Relaxed structures from a DFT study of Mn at the Σ7 (111) twist grain boundary in fcc Cu

They can include metastable forms and reference structures, such as a clean host or a free molecule. Learned potentials proposed many of the starting structures, and made any amorphous part.

A periodic cell (Cu272Mn, net moment 4.1 μB), relaxed in r2SCAN with the first 42 atoms held:
273
Lattice="10.0342 5.7932 0 -10.0342 5.7932 0 0.9193 1.8469 27.0566" pbc="T T T"
Cu -2.649 2.04 0.041
Cu -4.966 2.892 0.038
Cu 1.723 2.892 0.038
Cu -0.711 3.716 0.015
Cu 5.978 3.716 0.015
Cu -7.898 6.226 0.034
Cu -1.209 6.226 0.034
Cu 5.481 6.226 0.034
Cu -5.994 7.833 0.041
Cu 0.696 7.833 0.041
Cu -1.621 8.685 0.038
Cu 2.634 9.509 0.015
Cu -0.296 1.278 0.087
Cu -3.052 4.601 0.088
Cu 3.637 4.601 0.088
Cu -5.489 5.315 0.107
Cu 1.201 5.315 0.107
Cu 7.89 5.315 0.107
Cu -3.64 7.071 0.087
Cu 3.049 7.071 0.087
Cu 0.293 10.394 0.088
Cu 1.228 2.668 24.914
Cu -2.705 5.989 24.91
Cu 3.984 5.988 24.91
Cu -4.551 7.746 24.891
Cu 2.138 7.746 24.891
Cu 8.828 7.746 24.891
Cu -2.117 8.461 24.914
Cu 4.572 8.461 24.914
Cu 0.64 11.782 24.91
Cu 3.565 3.552 24.982
Cu -0.69 4.374 24.962
Cu -5.063 5.232 24.956
Cu 1.626 5.232 24.956
Cu -6.964 6.836 24.963
Cu -0.274 6.836 24.963
Cu 6.415 6.836 24.963
Cu 0.22 9.345 24.982
Cu 6.91 9.345 24.982
Cu -4.034 10.167 24.962
Cu 2.655 10.167 24.962
Cu -1.718 11.024 24.956
Cu 2.635 1.785 2.119
Cu 0.252 2.63 2.111
Cu -2.136 3.434 2.108
Cu 4.553 3.434 2.108
Cu -4.519 4.264 2.133
Cu 2.17 4.264 2.134
Cu -6.938 5.096 2.115
Cu -0.248 5.096 2.115
Cu 6.44 5.096 2.114
Cu -9.314 5.941 2.13
Cu -2.624 5.941 2.129
Cu 4.065 5.941 2.13
Cu -5.02 6.749 2.133
Cu 1.67 6.749 2.132
Cu 8.359 6.749 2.132
Cu -0.71 7.578 2.119
Cu 5.979 7.578 2.118
Cu -3.092 8.423 2.11
Cu 3.597 8.424 2.11
Cu 1.208 9.227 2.108
Cu -1.175 10.058 2.133
Cu 1.203 1.514 4.183
Cu -1.184 2.336 4.18
Cu -3.571 3.158 4.181
Cu 3.118 3.159 4.185
Cu -5.964 3.994 4.18
Cu 0.725 3.993 4.183
Cu -1.667 4.816 4.178
Cu 5.021 4.816 4.179
Cu -4.053 5.646 4.188
Cu 2.636 5.646 4.189
Cu 9.326 5.647 4.189
Cu -6.446 6.472 4.185
Cu 0.244 6.471 4.184
Cu 6.933 6.47 4.183
Cu -2.142 7.306 4.181
Cu 4.546 7.307 4.18
Cu -4.529 8.129 4.18
Cu 2.161 8.13 4.179
Cu -0.226 8.953 4.182
Cu -2.621 9.787 4.181
Cu 1.677 10.611 4.179
Cu -0.231 1.23 6.246
Cu 1.68 2.884 6.248
Cu -0.71 3.712 6.244
Cu -3.099 4.534 6.241
Cu 3.59 4.537 6.247
Cu -5.485 5.368 6.247
Cu 1.203 5.367 6.249
Cu 7.892 5.367 6.246
Cu -7.877 6.195 6.244
Cu -1.187 6.193 6.241
Cu 5.499 6.195 6.238
Cu -3.575 7.023 6.244
Cu 3.113 7.024 6.245
Cu -5.963 7.848 6.248
Cu 0.726 7.849 6.244
Cu 7.415 7.846 6.245
Cu -1.665 8.677 6.242
Cu 5.024 8.677 6.243
Cu -4.055 9.505 6.243
Cu 2.637 9.508 6.239
Cu 0.246 10.331 6.244
Cu 0.241 2.607 8.31
Cu -2.146 3.426 8.308
Cu 4.545 3.431 8.315
Cu -4.531 4.254 8.306
Cu 2.156 4.254 8.311
Cu -6.914 5.093 8.304
Cu -0.229 5.09 8.308
Cu 6.455 5.094 8.298
Cu -2.622 5.908 8.293
Cu 4.065 5.915 8.301
Cu -5.003 6.746 8.315
Cu 1.681 6.746 8.312
Cu 8.371 6.741 8.312
Cu -7.398 7.568 8.311
Cu -0.709 7.567 8.303
Cu 5.978 7.567 8.305
Cu -3.103 8.4 8.305
Cu 3.586 8.403 8.306
Cu 1.206 9.227 8.301
Cu -1.188 10.048 8.304
Cu 0.723 11.707 8.303
Cu -2.155 7.283 10.345
Cu 1.191 1.502 10.359
Cu -1.195 2.327 10.383
Cu -3.585 3.135 10.379
Cu 3.108 3.138 10.382
Cu 0.722 3.983 10.375
Cu -1.659 4.799 10.352
Cu 5.027 4.817 10.359
Cu -4.051 5.614 10.36
Cu 2.633 5.622 10.361
Cu -6.42 6.469 10.376
Cu 0.261 6.469 10.38
Cu 6.946 6.468 10.373
Cu 4.532 7.298 10.355
Cu -4.53 8.129 10.395
Cu 2.155 8.129 10.384
Cu -0.224 8.936 10.365
Cu -2.63 9.786 10.358
Cu 4.071 9.777 10.371
Cu 1.7 10.609 10.353
Cu -0.709 11.408 10.366
Cu -3.042 4.484 12.409
Cu 3.631 4.497 12.406
Cu -1.181 6.193 12.374
Cu -7.856 6.256 12.386
Cu 5.5 6.253 12.387
Cu -3.638 6.935 12.415
Cu 3.076 6.953 12.404
Cu 9.764 6.959 12.404
Cu 0.345 10.308 12.401
Cu 1.634 2.877 12.456
Cu -0.683 3.702 12.452
Cu -5.479 5.328 12.46
Cu 1.218 5.333 12.465
Cu 7.897 5.37 12.464
Cu 0.739 7.837 12.491
Cu -5.963 7.855 12.482
Cu 7.41 7.856 12.48
Mn -1.704 8.672 12.492
Cu 4.976 8.67 12.454
Cu -4.058 9.549 12.46
Cu 2.663 9.51 12.454
Cu 0.262 1.635 14.647
Cu 2.625 2.389 14.6
Cu -1.746 3.258 14.59
Cu 0.686 4.072 14.571
Cu -3.664 4.963 14.634
Cu 3.029 4.953 14.638
Cu -5.511 6.579 14.589
Cu 1.19 6.573 14.599
Cu 7.871 6.588 14.599
Cu 3.611 7.434 14.645
Cu 5.974 8.19 14.599
Cu -5.093 9.045 14.596
Cu 1.605 9.041 14.595
Cu -2.671 9.883 14.603
Cu 4.034 9.868 14.572
Cu -0.334 10.729 14.623
Cu -1.237 5.684 14.665
Cu 5.453 5.681 14.666
Cu -3.08 7.442 14.656
Cu -0.695 8.17 14.674
Cu 2.101 11.463 14.659
Cu -0.273 2.996 16.669
Cu 2.117 3.799 16.665
Cu -2.191 4.63 16.692
Cu 4.502 4.628 16.695
Cu -6.466 5.461 16.671
Cu 0.227 5.462 16.675
Cu 6.913 5.47 16.688
Cu -4.089 6.302 16.689
Cu 2.61 6.302 16.689
Cu 9.294 6.301 16.684
Cu -8.382 7.113 16.69
Cu -1.695 7.11 16.713
Cu 5 7.118 16.693
Cu -5.999 7.942 16.678
Cu 0.707 7.939 16.707
Cu 7.382 7.947 16.68
Cu -3.619 8.789 16.683
Cu 3.076 8.79 16.672
Cu -1.229 9.595 16.685
Cu 5.463 9.595 16.665
Cu 1.151 10.42 16.691
Cu 1.168 2.71 18.739
Cu -3.135 3.533 18.748
Cu 3.555 3.532 18.747
Cu -0.741 4.365 18.744
Cu -5.041 5.189 18.743
Cu 1.653 5.19 18.743
Cu -6.952 6.843 18.746
Cu -4.565 7.677 18.746
Cu 8.816 7.678 18.743
Cu 4.514 8.504 18.742
Cu 2.603 10.158 18.744
Cu -1.693 10.986 18.748
Cu 0.692 11.811 18.75
Cu 5.95 4.366 18.75
Cu -2.656 6.016 18.756
Cu 4.04 6.018 18.752
Cu -0.26 6.842 18.756
Cu 6.428 6.848 18.753
Cu 2.133 7.676 18.754
Cu -2.177 8.503 18.752
Cu 0.211 9.326 18.756
Cu -1.698 3.261 20.811
Cu 0.697 4.093 20.807
Cu -3.608 4.916 20.816
Cu 3.084 4.916 20.816
Cu -1.22 5.74 20.815
Cu 5.471 5.741 20.814
Cu -5.523 6.575 20.808
Cu 1.169 6.574 20.811
Cu 7.858 6.577 20.811
Cu -3.132 7.4 20.809
Cu 3.562 7.4 20.809
Cu 10.248 7.401 20.804
Cu -7.435 8.228 20.812
Cu -0.745 8.228 20.819
Cu 5.944 8.23 20.816
Cu -5.042 9.053 20.813
Cu 1.648 9.053 20.815
Cu -2.648 9.888 20.813
Cu 4.04 9.886 20.809
Cu -0.261 10.71 20.817
Cu 2.125 11.534 20.812
Cu -0.247 2.997 22.861
Cu 2.135 3.827 22.888
Cu -2.166 4.63 22.886
Cu 4.525 4.63 22.887
Cu 0.216 5.475 22.877
Cu 6.906 5.476 22.878
Cu -4.093 6.305 22.864
Cu 2.597 6.305 22.864
Cu -8.387 7.114 22.867
Cu -1.698 7.113 22.87
Cu 4.993 7.114 22.87
Cu -6.011 7.958 22.881
Cu 0.68 7.957 22.883
Cu 7.369 7.958 22.882
Cu -3.592 8.791 22.864
Cu 3.098 8.79 22.863
Cu -1.21 9.62 22.89
Cu 5.479 9.62 22.89
Cu 1.18 10.424 22.887
Cu 3.561 11.269 22.876
Cu -0.747 12.099 22.864

A periodic cell (Cu272Mn, net moment 4.2 μB), relaxed in r2SCAN with the first 42 atoms held:
273
Lattice="10.0342 5.7932 0 -10.0342 5.7932 0 0.9193 1.8469 27.0566" pbc="T T T"
Cu -2.649 2.04 0.041
Cu -4.966 2.892 0.038
Cu 1.723 2.892 0.038
Cu -0.711 3.716 0.015
Cu 5.978 3.716 0.015
Cu -7.898 6.226 0.034
Cu -1.209 6.226 0.034
Cu 5.481 6.226 0.034
Cu -5.994 7.833 0.041
Cu 0.696 7.833 0.041
Cu -1.621 8.685 0.038
Cu 2.634 9.509 0.015
Cu -0.296 1.278 0.087
Cu -3.052 4.601 0.088
Cu 3.637 4.601 0.088
Cu -5.489 5.315 0.107
Cu 1.201 5.315 0.107
Cu 7.89 5.315 0.107
Cu -3.64 7.071 0.087
Cu 3.049 7.071 0.087
Cu 0.293 10.394 0.088
Cu 1.228 2.668 24.914
Cu -2.705 5.989 24.91
Cu 3.984 5.988 24.91
Cu -4.551 7.746 24.891
Cu 2.138 7.746 24.891
Cu 8.828 7.746 24.891
Cu -2.117 8.461 24.914
Cu 4.572 8.461 24.914
Cu 0.64 11.782 24.91
Cu 3.565 3.552 24.982
Cu -0.69 4.374 24.962
Cu -5.063 5.232 24.956
Cu 1.626 5.232 24.956
Cu -6.964 6.836 24.963
Cu -0.274 6.836 24.963
Cu 6.415 6.836 24.963
Cu 0.22 9.345 24.982
Cu 6.91 9.345 24.982
Cu -4.034 10.167 24.962
Cu 2.655 10.167 24.962
Cu -1.718 11.024 24.956
Cu 2.634 1.785 2.119
Cu 0.251 2.63 2.111
Cu -2.138 3.433 2.108
Cu 4.552 3.434 2.108
Cu -4.521 4.264 2.134
Cu 2.169 4.264 2.134
Cu -6.939 5.096 2.115
Cu -0.249 5.095 2.114
Cu 6.44 5.096 2.114
Cu -9.314 5.941 2.13
Cu -2.625 5.941 2.129
Cu 4.065 5.941 2.129
Cu -5.021 6.749 2.132
Cu 1.669 6.749 2.132
Cu 8.358 6.748 2.133
Cu -0.711 7.578 2.118
Cu 5.979 7.578 2.119
Cu -3.094 8.424 2.111
Cu 3.597 8.424 2.111
Cu 1.207 9.227 2.108
Cu -1.176 10.057 2.134
Cu 1.201 1.512 4.182
Cu -1.186 2.335 4.18
Cu -3.573 3.159 4.183
Cu 3.116 3.159 4.183
Cu -5.967 3.993 4.182
Cu 0.723 3.992 4.181
Cu -1.67 4.817 4.177
Cu 5.02 4.817 4.179
Cu -4.056 5.646 4.188
Cu 2.635 5.646 4.189
Cu 9.324 5.645 4.189
Cu -6.448 6.471 4.184
Cu 0.242 6.47 4.181
Cu 6.931 6.47 4.185
Cu -2.144 7.306 4.18
Cu 4.546 7.306 4.183
Cu -4.531 8.13 4.18
Cu 2.16 8.129 4.18
Cu -0.228 8.953 4.183
Cu -2.622 9.787 4.181
Cu 1.675 10.61 4.179
Cu -0.233 1.229 6.246
Cu 1.677 2.882 6.245
Cu -0.715 3.712 6.24
Cu -3.103 4.537 6.243
Cu 3.588 4.537 6.245
Cu -5.49 5.366 6.248
Cu 1.2 5.365 6.246
Cu 7.89 5.366 6.248
Cu -7.88 6.193 6.244
Cu -1.191 6.193 6.239
Cu 5.499 6.193 6.244
Cu -3.578 7.024 6.24
Cu 3.112 7.022 6.245
Cu -5.968 7.847 6.247
Cu 0.723 7.845 6.242
Cu 7.412 7.846 6.247
Cu -1.667 8.677 6.243
Cu 5.022 8.676 6.246
Cu -4.058 9.506 6.243
Cu 2.632 9.505 6.244
Cu 0.244 10.33 6.246
Cu 0.235 2.609 8.302
Cu -2.153 3.431 8.307
Cu 4.54 3.43 8.311
Cu -4.538 4.254 8.309
Cu 2.154 4.252 8.308
Cu -6.923 5.088 8.308
Cu -0.234 5.088 8.301
Cu 6.458 5.09 8.308
Cu -2.625 5.915 8.296
Cu 4.065 5.912 8.302
Cu -5.007 6.744 8.305
Cu 1.68 6.74 8.308
Cu 8.369 6.743 8.312
Cu -7.403 7.565 8.311
Cu -0.712 7.566 8.302
Cu 5.976 7.567 8.31
Cu -3.105 8.402 8.304
Cu 3.582 8.399 8.308
Cu 1.195 9.219 8.305
Cu -1.19 10.048 8.309
Cu 0.721 11.707 8.304
Cu 1.181 1.506 10.36
Cu -1.205 2.34 10.376
Cu -3.591 3.139 10.382
Cu 3.103 3.133 10.384
Cu 0.716 3.986 10.366
Cu -1.662 4.812 10.354
Cu 5.03 4.809 10.359
Cu -4.049 5.62 10.354
Cu 2.633 5.614 10.361
Cu -6.425 6.463 10.377
Cu 0.257 6.462 10.369
Cu 6.948 6.465 10.377
Cu -2.157 7.296 10.351
Cu 4.528 7.294 10.358
Cu -4.535 8.127 10.377
Cu 2.145 8.117 10.378
Cu -0.244 8.923 10.373
Cu -2.622 9.777 10.372
Cu 4.061 9.775 10.376
Cu 1.682 10.596 10.361
Cu -0.708 11.414 10.366
Cu -0.689 3.731 12.448
Cu -3.027 4.486 12.409
Cu 3.652 4.494 12.41
Cu -1.189 6.241 12.379
Cu 5.499 6.24 12.383
Cu 3.067 6.943 12.406
Cu -3.615 6.954 12.399
Cu 9.714 6.986 12.401
Cu 2.656 9.473 12.447
Cu 0.266 10.256 12.401
Cu 1.629 2.921 12.451
Cu -5.433 5.315 12.452
Cu 7.904 5.337 12.462
Cu 1.209 5.354 12.458
Mn -7.878 6.243 12.498
Cu 0.714 7.841 12.476
Cu 7.388 7.85 12.479
Cu -5.93 7.868 12.472
Cu -1.729 8.657 12.454
Cu 4.972 8.659 12.459
Cu -4.025 9.531 12.454
Cu 0.29 1.632 14.638
Cu 2.633 2.392 14.595
Cu -1.736 3.248 14.585
Cu 0.692 4.079 14.57
Cu -3.66 4.958 14.633
Cu 3.031 4.959 14.635
Cu -5.521 6.572 14.583
Cu 1.187 6.584 14.591
Cu 7.882 6.582 14.589
Cu -3.083 7.434 14.642
Cu 3.614 7.44 14.642
Cu -0.715 8.187 14.595
Cu 5.978 8.189 14.602
Cu -5.084 9.047 14.591
Cu 1.597 9.051 14.592
Cu -2.647 9.868 14.57
Cu 4.03 9.875 14.565
Cu -0.3 10.755 14.636
Cu -1.231 5.676 14.659
Cu 5.463 5.677 14.661
Cu 2.118 11.453 14.811
Cu -0.268 2.997 16.666
Cu 2.122 3.805 16.666
Cu -2.185 4.628 16.688
Cu 4.502 4.63 16.689
Cu -6.437 5.459 16.72
Cu 0.23 5.462 16.671
Cu 6.922 5.462 16.67
Cu -4.078 6.305 16.684
Cu 2.609 6.309 16.684
Cu 9.302 6.305 16.687
Cu -8.379 7.129 16.727
Cu -1.688 7.114 16.688
Cu 5.003 7.116 16.689
Cu -5.995 7.943 16.677
Cu 0.691 7.94 16.679
Cu 7.389 7.942 16.676
Cu -3.615 8.789 16.668
Cu 3.074 8.795 16.669
Cu -1.227 9.59 16.664
Cu 5.47 9.591 16.665
Cu 1.141 10.403 16.745
Cu 1.169 2.718 18.75
Cu -3.128 3.531 18.746
Cu 3.557 3.534 18.746
Cu -0.737 4.366 18.743
Cu 5.952 4.366 18.741
Cu 1.655 5.195 18.741
Cu -2.647 6.017 18.749
Cu 4.041 6.02 18.747
Cu -0.26 6.842 18.747
Cu 6.433 6.844 18.744
Cu -4.561 7.677 18.742
Cu 2.128 7.68 18.743
Cu 8.82 7.679 18.742
Cu -2.177 8.501 18.74
Cu 4.517 8.504 18.74
Cu -1.689 10.983 18.741
Cu -5.024 5.189 18.755
Cu -6.945 6.847 18.762
Cu 0.205 9.317 18.765
Cu 2.609 10.157 18.762
Cu 0.694 11.813 18.767
Cu -1.694 3.26 20.811
Cu 0.699 4.097 20.81
Cu -3.6 4.915 20.818
Cu 3.086 4.918 20.813
Cu -1.217 5.74 20.813
Cu 5.473 5.741 20.81
Cu -5.519 6.575 20.814
Cu 1.169 6.577 20.809
Cu 7.859 6.575 20.806
Cu -3.13 7.399 20.804
Cu 3.561 7.401 20.804
Cu 10.25 7.403 20.81
Cu -7.433 8.231 20.818
Cu -0.748 8.225 20.818
Cu 5.947 8.227 20.812
Cu -5.041 9.054 20.809
Cu 1.648 9.053 20.817
Cu -2.647 9.886 20.806
Cu 4.045 9.886 20.813
Cu -0.261 10.709 20.82
Cu 2.128 11.534 20.822
Cu -0.246 2.998 22.863
Cu 2.136 3.829 22.889
Cu -2.163 4.63 22.887
Cu 4.526 4.631 22.884
Cu 0.217 5.477 22.877
Cu 6.907 5.476 22.875
Cu -4.091 6.305 22.865
Cu 2.598 6.305 22.863
Cu -8.386 7.115 22.871
Cu -1.698 7.113 22.869
Cu 4.993 7.114 22.867
Cu -6.009 7.959 22.882
Cu 0.679 7.958 22.883
Cu 7.37 7.957 22.881
Cu -3.592 8.79 22.861
Cu 3.099 8.79 22.863
Cu -1.211 9.62 22.889
Cu 5.481 9.619 22.889
Cu 1.18 10.423 22.889
Cu 3.563 11.268 22.88
Cu -0.747 12.099 22.865

A slab (Cu272Mn, net moment 4.2 μB), relaxed in r2SCAN with the first 42 atoms held:
273
Lattice="10.0342 5.7932 0 -10.0342 5.7932 0 0 0 37.83" pbc="T T F"
Cu -1.196 1.985 16.758
Cu 1.238 2.7 16.771
Cu -3.12 3.577 16.845
Cu 3.57 3.576 16.845
Cu -7.377 4.401 16.824
Cu -0.688 4.401 16.824
Cu 6.002 4.401 16.824
Cu -5.055 5.263 16.818
Cu 1.634 5.263 16.818
Cu 8.324 5.262 16.818
Cu -9.389 6.02 16.764
Cu -2.7 6.02 16.764
Cu 3.989 6.02 16.764
Cu -6.956 6.858 16.823
Cu -0.267 6.858 16.823
Cu 6.422 6.858 16.823
Cu -4.541 7.778 16.758
Cu 2.148 7.778 16.758
Cu -2.107 8.493 16.771
Cu 4.583 8.493 16.771
Cu 0.225 9.37 16.845
Cu -6.488 5.548 18.933
Cu 0.201 5.548 18.933
Cu 6.891 5.547 18.933
Cu -1.233 1.346 19.019
Cu -3.642 2.269 18.954
Cu 3.047 2.269 18.954
Cu 0.613 3.101 19.006
Cu -1.733 3.868 18.957
Cu 4.956 3.868 18.957
Cu -4.057 4.72 18.957
Cu 2.633 4.72 18.957
Cu -8.827 6.426 19.011
Cu -2.138 6.426 19.011
Cu 4.552 6.426 19.011
Cu -4.577 7.139 19.019
Cu 2.112 7.139 19.019
Cu -0.297 8.062 18.954
Cu -2.732 8.894 19.006
Cu 3.957 8.894 19.006
Cu 1.612 9.661 18.957
Cu -0.712 10.513 18.957
Cu 0.217 1.641 6.509
Cu -4.083 2.468 6.51
Cu 2.606 2.468 6.51
Cu -1.695 3.296 6.51
Cu 4.995 3.296 6.51
Cu -5.995 4.124 6.51
Cu 0.695 4.124 6.51
Cu -3.606 4.951 6.51
Cu 3.084 4.951 6.51
Cu -7.906 5.778 6.51
Cu -1.216 5.778 6.51
Cu 5.473 5.778 6.51
Cu -5.517 6.606 6.51
Cu 1.172 6.606 6.51
Cu 7.862 6.606 6.51
Cu -3.128 7.434 6.509
Cu 3.562 7.434 6.509
Cu -0.739 8.262 6.51
Cu 1.65 9.089 6.51
Cu -2.65 9.917 6.51
Cu -0.261 10.744 6.51
Cu -0.739 0.535 8.552
Cu 1.65 1.363 8.552
Cu -2.651 2.19 8.553
Cu -0.261 3.018 8.552
Cu -4.561 3.846 8.553
Cu 2.128 3.846 8.553
Cu -2.172 4.673 8.553
Cu 4.517 4.672 8.553
Cu -6.473 5.501 8.554
Cu 0.216 5.501 8.554
Cu 6.906 5.501 8.554
Cu -4.083 6.328 8.552
Cu 2.606 6.328 8.552
Cu -1.695 7.156 8.552
Cu 4.995 7.156 8.552
Cu -5.996 7.984 8.553
Cu 0.694 7.984 8.553
Cu -3.606 8.811 8.552
Cu 3.083 8.811 8.552
Cu -1.216 9.639 8.553
Cu 1.173 10.466 8.553
Cu -1.216 1.912 10.608
Cu 1.174 2.741 10.608
Cu -3.126 3.567 10.612
Cu 3.563 3.567 10.612
Cu -7.426 4.394 10.61
Cu -0.736 4.394 10.61
Cu 5.953 4.394 10.61
Cu -5.036 5.224 10.61
Cu 1.653 5.224 10.61
Cu 8.343 5.224 10.61
Cu -9.337 6.05 10.608
Cu -2.648 6.05 10.608
Cu 4.042 6.05 10.608
Cu -6.95 6.878 10.61
Cu -0.261 6.878 10.61
Cu 6.429 6.878 10.61
Cu -4.56 7.706 10.608
Cu 2.129 7.705 10.608
Cu -2.17 8.534 10.608
Cu 4.519 8.534 10.608
Cu 0.219 9.361 10.612
Cu 0.222 1.641 12.666
Cu -4.081 2.471 12.677
Cu 2.608 2.471 12.677
Cu -1.69 3.293 12.675
Cu 4.999 3.293 12.675
Cu -5.986 4.127 12.672
Cu 0.704 4.127 12.672
Cu -3.598 4.952 12.676
Cu 3.091 4.952 12.676
Cu -7.902 5.774 12.672
Cu -1.212 5.774 12.672
Cu 5.477 5.774 12.673
Cu -5.517 6.609 12.672
Cu 1.173 6.609 12.672
Cu 7.862 6.609 12.672
Cu -3.123 7.434 12.666
Cu 3.566 7.434 12.666
Cu -0.737 8.264 12.676
Cu 1.655 9.086 12.675
Cu -2.641 9.92 12.672
Cu -0.254 10.745 12.676
Cu -0.741 0.544 14.723
Cu 1.657 1.352 14.726
Cu -2.657 2.195 14.746
Cu -0.239 3.027 14.724
Cu -4.545 3.859 14.748
Cu 2.144 3.859 14.748
Cu -2.158 4.661 14.745
Cu 4.532 4.661 14.746
Cu -6.466 5.505 14.738
Cu 0.223 5.505 14.738
Cu 6.913 5.505 14.738
Cu -4.086 6.337 14.723
Cu 2.603 6.337 14.723
Cu -1.688 7.145 14.726
Cu 5.001 7.145 14.726
Cu -6.001 7.988 14.745
Cu 0.688 7.988 14.745
Cu -3.584 8.82 14.724
Cu 3.106 8.82 14.724
Cu -1.201 9.652 14.749
Cu 1.187 10.454 14.745
Cu -3.145 3.612 21.039
Cu 3.545 3.612 21.042
Cu -5.527 4.456 21.03
Cu 1.162 4.455 21.032
Cu -7.916 5.26 21.03
Cu -1.225 5.259 21.03
Cu 5.463 5.259 21.03
Cu -6.028 6.923 21.035
Cu 0.662 6.922 21.035
Cu 7.351 6.922 21.034
Cu 0.2 9.406 21.041
Cu -2.183 10.248 21.031
Cu -0.266 0.298 21.055
Cu 1.631 1.974 21.054
Cu -0.766 2.78 21.053
Cu -3.61 6.092 21.055
Cu 3.079 6.091 21.055
Cu -1.713 7.767 21.053
Cu 4.975 7.768 21.052
Cu -4.111 8.573 21.053
Cu 2.578 8.573 21.053
Cu 0.198 1.681 23.116
Cu -2.195 2.505 23.108
Cu -4.58 3.341 23.107
Cu 2.11 3.341 23.11
Cu -6.964 4.165 23.1
Cu -0.276 4.162 23.105
Cu 6.412 4.163 23.104
Cu -2.664 4.986 23.104
Cu 4.025 4.988 23.11
Cu -5.057 5.822 23.106
Cu 1.631 5.821 23.108
Cu 8.32 5.821 23.105
Cu -7.45 6.645 23.106
Cu -0.76 6.644 23.105
Cu 5.926 6.646 23.101
Cu -3.146 7.474 23.114
Cu 3.542 7.475 23.115
Cu -5.539 8.299 23.11
Cu 1.15 8.299 23.108
Cu -1.235 9.134 23.108
Cu 0.68 10.782 23.108
Cu -1.236 1.4 25.178
Cu -3.627 2.23 25.171
Cu 3.064 2.231 25.176
Cu 0.677 3.058 25.178
Cu -1.712 3.881 25.173
Cu 4.978 3.885 25.177
Cu -4.101 4.714 25.172
Cu 2.587 4.714 25.177
Cu -6.49 5.543 25.172
Cu 0.197 5.541 25.175
Cu 6.883 5.545 25.164
Cu -8.88 6.367 25.178
Cu -2.193 6.361 25.168
Cu 4.495 6.368 25.175
Cu -4.579 7.197 25.179
Cu 2.106 7.197 25.179
Cu -0.282 8.023 25.173
Cu -2.669 8.852 25.175
Cu 4.021 8.853 25.173
Cu 1.638 9.679 25.166
Cu -0.757 10.508 25.173
Cu -0.283 0.295 27.248
Cu 1.629 1.952 27.244
Cu -0.76 2.777 27.242
Cu -3.151 3.607 27.236
Cu 3.539 3.609 27.243
Cu -5.538 4.437 27.237
Cu 1.149 4.436 27.243
Cu -7.922 5.265 27.239
Cu -1.24 5.257 27.239
Cu 5.446 5.268 27.239
Cu -3.63 6.087 27.24
Cu 3.058 6.093 27.243
Cu -6.015 6.921 27.242
Cu 0.669 6.92 27.248
Cu 7.358 6.923 27.238
Cu -1.722 7.734 27.232
Cu 4.972 7.748 27.238
Cu -4.103 8.576 27.249
Cu 2.588 8.575 27.24
Cu 0.207 9.403 27.229
Cu -2.203 10.239 27.23
Cu 0.201 1.676 29.306
Cu -2.195 2.514 29.3
Cu -4.582 3.329 29.298
Cu 2.107 3.328 29.306
Cu -0.279 4.144 29.303
Cu -6.968 4.152 29.3
Cu 6.381 4.168 29.309
Cu -2.676 4.983 29.3
Cu 4.007 4.987 29.303
Cu -5.071 5.803 29.301
Cu 1.63 5.805 29.306
Cu 8.319 5.842 29.308
Cu -7.44 6.647 29.303
Cu -0.756 6.609 29.31
Cu 5.931 6.643 29.3
Cu -3.176 7.453 29.31
Cu 3.553 7.461 29.301
Cu -5.544 8.297 29.306
Cu 1.177 8.277 29.309
Cu 0.698 10.794 29.308
Mn -1.237 9.122 29.352
Cu -1.234 1.409 31.35
Cu -3.623 2.225 31.343
Cu -1.715 3.884 31.347
Cu -4.104 4.707 31.344
Cu -6.496 5.531 31.347
Cu 6.891 5.532 31.344
Cu -2.191 6.366 31.345
Cu 4.503 6.359 31.347
Cu 2.119 7.181 31.35
Cu 4.02 8.843 31.344
Cu 1.627 9.67 31.344
Cu 3.062 2.223 31.354
Cu 0.676 3.053 31.354
Cu 4.966 3.878 31.352
Cu 2.588 4.704 31.354
Cu 0.204 5.525 31.352
Cu -8.876 6.371 31.351
Cu -4.593 7.184 31.351
Cu -0.268 8.003 31.41
Cu -2.687 8.841 31.411
Cu -0.752 10.517 31.41
